Relaxed structures: P-31m BaSb2O6(11-20) on I41/amd LuPO4(110)

1 cell of BaSb2O6(11-20) on 2 of LuPO4(110), with [0001] along [001]; the film is strained by +3.1% and +2.7% in the plane and −2.1% along its normal. The learned potential PET-MAD placed the film on the substrate, for up to three pairs of terminations. DFT then relaxed up to 6 Å on each side of the interface, with the rest of the substrate held and the rest of the film rigid, and the same atoms of each slab alone.

The strained slab of P-31m BaSb2O6(11-20) alone (7 Ba, 42 O and 14 Sb atoms), relaxed in r2SCAN+rVV10:
63
Lattice="3.1275 5.0178 0 -8.0506 5.0178 0 0 0 32" pbc="T T F"
O -2.667 2.583 7.133
O -5.937 4.619 7.134
O -0.537 0.675 8.067
Ba -1.97 7.34 8.122
Sb -1.197 2.552 8.251
O 0.799 2.817 8.283
Sb -6.611 5.926 8.25
O -1.427 4.423 9.055
O -4.83 6.544 9.055
O -1.913 2.07 10.005
O -6.728 5.075 10.006
O -4.209 3.749 10.176
Ba 1.87 4.536 10.589
Sb -2.293 3.884 10.775
Sb -4.932 5.529 10.775
O -2.974 5.73 11.21
O -0.541 4.118 11.72
O -5.49 7.205 11.721
O -2.674 2.923 12.466
O -5.632 4.762 12.465
O -0.165 1.274 12.778
Sb -0.888 3.054 13.377
Sb -6.295 6.425 13.377
Ba -2.032 7.251 13.374
O 1.035 3.186 13.974
O -1.436 4.723 14.356
O -4.543 6.65 14.351
O -1.717 2.246 14.999
O -6.665 5.337 15.003
O -4.19 3.783 15.378
Sb -2.269 3.916 15.977
Ba 1.994 4.742 15.974
Sb -4.913 5.562 15.977
O -2.99 5.694 16.574
O -0.518 4.141 16.951
O -5.461 7.232 16.956
O -2.64 2.828 17.603
O -5.742 4.755 17.599
O -0.165 1.274 17.977
Sb -0.888 3.054 18.577
Sb -6.295 6.425 18.577
Ba -2.032 7.251 18.574
O 1.035 3.186 19.174
O -1.436 4.723 19.556
O -4.543 6.65 19.551
O -1.697 2.267 20.232
O -6.643 5.35 20.233
O -4.187 3.774 20.696
Sb -2.238 3.946 21.204
Sb -4.895 5.599 21.202
Ba 2.109 4.915 21.377
O -2.967 5.733 21.792
O -0.449 4.392 22.012
O -5.279 7.403 22.01
O -2.37 2.922 22.919
O -5.756 5.029 22.916
O 0.052 1.611 23.693
Sb -0.589 3.522 23.757
Sb -5.999 6.894 23.756
Ba -2.122 7.09 23.889
O 1.388 3.751 23.981
O -1.278 4.821 24.888
O -4.531 6.841 24.887
